Relaxed structures: Pm-3n V3Sn(100) on Fm-3m TaN(100)

2 cells of V3Sn(100) on 5 of TaN(100), with [01-1] along [01-3]; the film is strained by −0.4% and −0.4% in the plane and +0.6% along its normal. The learned potential PET-MAD placed the film on the substrate, for up to three pairs of terminations. DFT then relaxed up to 6 Å on each side of the interface, with the rest of the substrate held and the rest of the film rigid, and the same atoms of each slab alone.

The interface (30 N, 10 Sn, 30 Ta and 30 V atoms), relaxed in r2SCAN+rVV10:
100
Lattice="3.1032 6.2063 0 -6.2063 3.1032 0 0 0 38.4" pbc="T T F"
N -3.381 3.003 7.121
N -0.277 3.003 7.121
N -3.381 6.106 7.121
N -0.277 6.106 7.121
N 2.826 6.106 7.121
Ta -1.831 1.448 7.482
Ta -4.934 4.551 7.482
Ta -1.831 4.551 7.482
Ta 1.272 4.551 7.482
Ta -1.831 7.654 7.482
Ta -3.341 3.025 9.407
Ta -0.238 3.025 9.407
Ta -3.341 6.128 9.407
Ta -0.238 6.128 9.407
Ta 2.865 6.128 9.407
N -1.789 1.476 9.658
N -4.892 4.58 9.658
N -1.789 4.58 9.658
N 1.314 4.58 9.658
N -1.789 7.683 9.658
N -3.404 3.011 11.662
N -0.301 3.011 11.662
N -3.404 6.114 11.662
N -0.301 6.114 11.662
N 2.802 6.114 11.662
Ta -1.844 1.462 11.873
Ta -4.947 4.565 11.873
Ta -1.844 4.565 11.873
Ta 1.259 4.565 11.873
Ta -1.844 7.668 11.873
Ta 3.011 6.131 13.839
Ta -3.347 2.892 13.905
Ta -0.036 3 13.858
Ta -3.438 6.098 13.895
Ta -0.228 6.251 13.886
N -1.603 1.49 13.985
N -1.745 4.536 14
N 1.339 4.739 14.076
N -4.804 4.467 14.242
N -1.901 7.588 14.19
Ta -1.985 1.46 16.036
N -0.362 2.966 16.1
Ta -1.76 4.59 16.132
N -0.175 5.991 16.149
N -3.364 3.169 16.161
Ta 1.328 4.361 16.175
N -3.196 6.147 16.211
N 2.91 6.104 16.161
Ta -1.614 7.68 16.335
Ta -4.912 4.705 16.382
N -1.713 1.497 18.131
N -1.751 4.582 18.219
N 1.317 4.63 18.222
Ta -3.277 2.902 18.373
Ta -0.131 2.945 18.402
Ta 2.817 6.199 18.365
Ta -3.406 6.086 18.509
Ta -0.201 6.241 18.453
N -1.87 7.678 18.467
N -4.839 4.458 18.599
V -1.728 4.256 20.18
V 1.351 4.863 20.184
V -1.711 7.961 20.436
V -5.087 4.033 20.579
Sn -1.788 1.412 21.068
Sn -3.366 6.031 21.42
V 0.132 3.256 21.523
V -0.612 5.794 21.588
V -2.429 3.718 22.514
V 1.997 5.282 22.539
Sn -4.853 2.902 23.527
V -0.62 1.73 23.699
V 0.237 7.177 23.733
V -4.506 5.621 23.825
V -2.137 6.383 23.8
Sn -0.208 4.459 23.887
V -2.602 3.659 24.944
V 2.188 5.252 24.944
Sn -1.737 1.36 26.226
V 0.198 3.308 26.225
V -5.228 4.066 26.227
V -0.573 5.617 26.227
Sn -3.288 6.015 26.226
V -1.353 7.962 26.225
V -2.521 3.687 27.492
V 2.134 5.239 27.492
Sn -4.846 2.905 28.608
Sn -0.191 4.457 28.608
V -0.611 1.733 28.744
V -4.421 5.635 28.74
V -2.163 6.388 28.744
V 0.234 7.187 28.74
V -2.521 3.688 29.973
V 2.134 5.24 29.973
V 0.107 3.567 31.101
V -5.148 3.818 31.093
V -0.494 5.369 31.093
V -1.444 8.221 31.101
Sn -1.744 1.362 31.318
Sn -3.296 6.017 31.318

The strained slab of Pm-3n V3Sn(100) alone (10 Sn and 30 V atoms), relaxed in r2SCAN+rVV10:
40
Lattice="3.1032 6.2063 0 -6.2063 3.1032 0 0 0 25.6" pbc="T T F"
V -3.647 3.389 7.236
V -3.1 8.743 7.236
Sn -1.821 1.412 7.986
Sn -3.373 6.066 7.986
V 0.027 3.627 8.318
V -0.565 5.403 8.32
V -5.355 4.256 8.561
V -1.39 7.876 8.559
V -2.65 3.721 9.459
V 2.11 5.308 9.459
V -0.705 1.761 10.737
V -4.476 5.676 10.738
V -2.269 6.454 10.737
V 0.166 7.266 10.738
Sn -4.924 2.962 10.857
Sn -0.269 4.513 10.857
V -2.619 3.728 12.003
V 2.082 5.295 12.004
V 0.118 3.357 13.249
V -1.434 8.012 13.249
Sn -1.817 1.41 13.25
V -5.308 4.115 13.251
V -0.654 5.667 13.251
Sn -3.369 6.065 13.25
V -2.602 3.737 14.516
V 2.053 5.288 14.516
Sn -4.927 2.954 15.632
Sn -0.272 4.506 15.632
V -0.692 1.782 15.768
V -4.501 5.685 15.764
V -2.244 6.437 15.768
V 0.154 7.236 15.764
V -2.601 3.737 16.997
V 2.053 5.289 16.997
V 0.027 3.616 18.125
V -5.229 3.867 18.117
V -0.574 5.418 18.117
V -1.525 8.271 18.125
Sn -1.825 1.411 18.342
Sn -3.376 6.066 18.342

The interface (30 N, 10 Sn, 30 Ta and 30 V atoms), relaxed in r2SCAN+rVV10:
100
Lattice="3.1032 6.2063 0 -6.2063 3.1032 0 0 0 38.4" pbc="T T F"
N -3.381 3.003 6.838
N -0.277 3.003 6.838
N -3.381 6.106 6.838
N -0.277 6.106 6.838
N 2.826 6.106 6.838
Ta -1.831 1.448 7.199
Ta -4.934 4.551 7.199
Ta -1.831 4.551 7.199
Ta 1.272 4.551 7.199
Ta -1.831 7.654 7.199
Ta -3.341 3.025 9.124
Ta -0.238 3.025 9.124
Ta -3.341 6.128 9.124
Ta -0.238 6.128 9.124
Ta 2.865 6.128 9.124
N -1.789 1.476 9.375
N -4.892 4.58 9.375
N -1.789 4.58 9.375
N 1.314 4.58 9.375
N -1.789 7.683 9.375
N -3.404 3.011 11.379
N -0.301 3.011 11.379
N -3.404 6.114 11.379
N -0.301 6.114 11.379
N 2.802 6.114 11.379
Ta -1.844 1.462 11.59
Ta -4.947 4.565 11.59
Ta -1.844 4.565 11.59
Ta 1.259 4.565 11.59
Ta -1.844 7.668 11.59
Ta -0.411 3.046 13.597
Ta -3.183 3.074 13.601
Ta 2.849 5.993 13.618
Ta -0.294 6.163 13.604
Ta -3.363 6.281 13.585
N -1.76 1.337 13.795
N -4.929 4.598 13.776
N 1.128 4.555 13.803
N -1.654 7.785 13.788
N -1.832 4.739 13.9
N -3.528 2.995 15.781
N -0.175 3.059 15.82
N -3.321 5.998 15.775
Ta -1.837 1.69 15.919
Ta 1.421 4.579 15.918
N -0.261 6.15 15.914
N 2.815 6.258 15.901
Ta -2.02 7.663 15.897
Ta -1.819 4.461 16.087
Ta -4.869 4.604 16.062
N -1.653 1.535 17.961
Ta -3.274 3.088 18.025
N 1.132 4.522 17.98
Ta -3.395 6.186 18.008
N -1.776 7.739 17.965
N -4.968 4.58 18.252
N -1.735 4.647 18.279
Ta -0.221 6.231 18.345
Ta 2.776 6.062 18.43
Ta -0.26 3.039 18.818
V -4.715 4.317 20.311
V -1.949 4.938 20.308
Sn -2.702 2.286 20.659
Sn -3.929 6.958 20.665
V 0.27 5.723 20.822
V -0.675 0.42 20.869
V -0.22 3.09 21.564
V -1.768 7.759 21.974
V -2.193 1.153 23.09
V -2.948 3.47 23.104
Sn -5.614 3.933 23.11
V 1.743 5.043 23.072
Sn -1.026 5.367 23.087
V -3.69 5.82 23.126
V -0.232 3.096 24.295
V -1.778 7.747 24.278
V -0.606 0.393 25.556
Sn -2.557 2.327 25.556
V -4.5 4.264 25.556
V -2.158 5.048 25.556
V 0.154 5.815 25.556
Sn -4.109 6.982 25.556
V -0.23 3.105 26.771
V -1.782 7.76 26.771
V -2.173 1.181 28.022
V -2.938 3.476 28.024
Sn -5.658 3.88 27.976
V 1.717 5.027 28.024
Sn -1.003 5.432 27.976
V -3.725 5.835 28.022
V -0.231 3.106 29.346
V -1.782 7.76 29.346
V -0.452 0.443 30.465
V -4.656 4.213 30.463
V -2.004 5.098 30.465
V -0.002 5.765 30.463
Sn -2.555 2.326 30.608
Sn -4.107 6.981 30.608
V -0.23 3.111 31.549
V -1.781 7.765 31.549

The strained slab of Pm-3n V3Sn(100) alone (10 Sn and 30 V atoms), relaxed in r2SCAN+rVV10:
40
Lattice="3.1032 6.2063 0 -6.2063 3.1032 0 0 0 25.6" pbc="T T F"
Sn -2.549 2.329 7.179
Sn -4.101 6.984 7.18
V -1.899 5.132 7.487
V -0.096 5.733 7.487
V -0.636 0.381 7.699
V -4.463 4.277 7.699
V -0.202 3.047 8.561
V -1.793 7.819 8.559
V -2.173 1.175 9.828
V -2.925 3.484 9.829
V 1.714 5.03 9.829
V -3.709 5.834 9.828
Sn -5.652 3.881 10.004
Sn -0.998 5.433 9.988
V -0.22 3.094 11.126
V -1.779 7.77 11.126
V -0.601 0.393 12.369
Sn -2.552 2.327 12.368
V -4.495 4.264 12.368
V -2.153 5.048 12.369
V 0.16 5.816 12.368
Sn -4.103 6.982 12.368
V -0.225 3.105 13.583
V -1.777 7.76 13.583
V -2.168 1.181 14.834
V -2.933 3.476 14.836
Sn -5.653 3.881 14.788
V 1.722 5.028 14.836
Sn -0.998 5.432 14.788
V -3.72 5.836 14.834
V -0.225 3.106 16.158
V -1.777 7.761 16.158
V -0.447 0.444 17.277
V -4.651 4.213 17.276
V -1.999 5.099 17.277
V 0.003 5.765 17.276
Sn -2.55 2.327 17.42
Sn -4.102 6.982 17.42
V -0.225 3.111 18.361
V -1.776 7.766 18.361
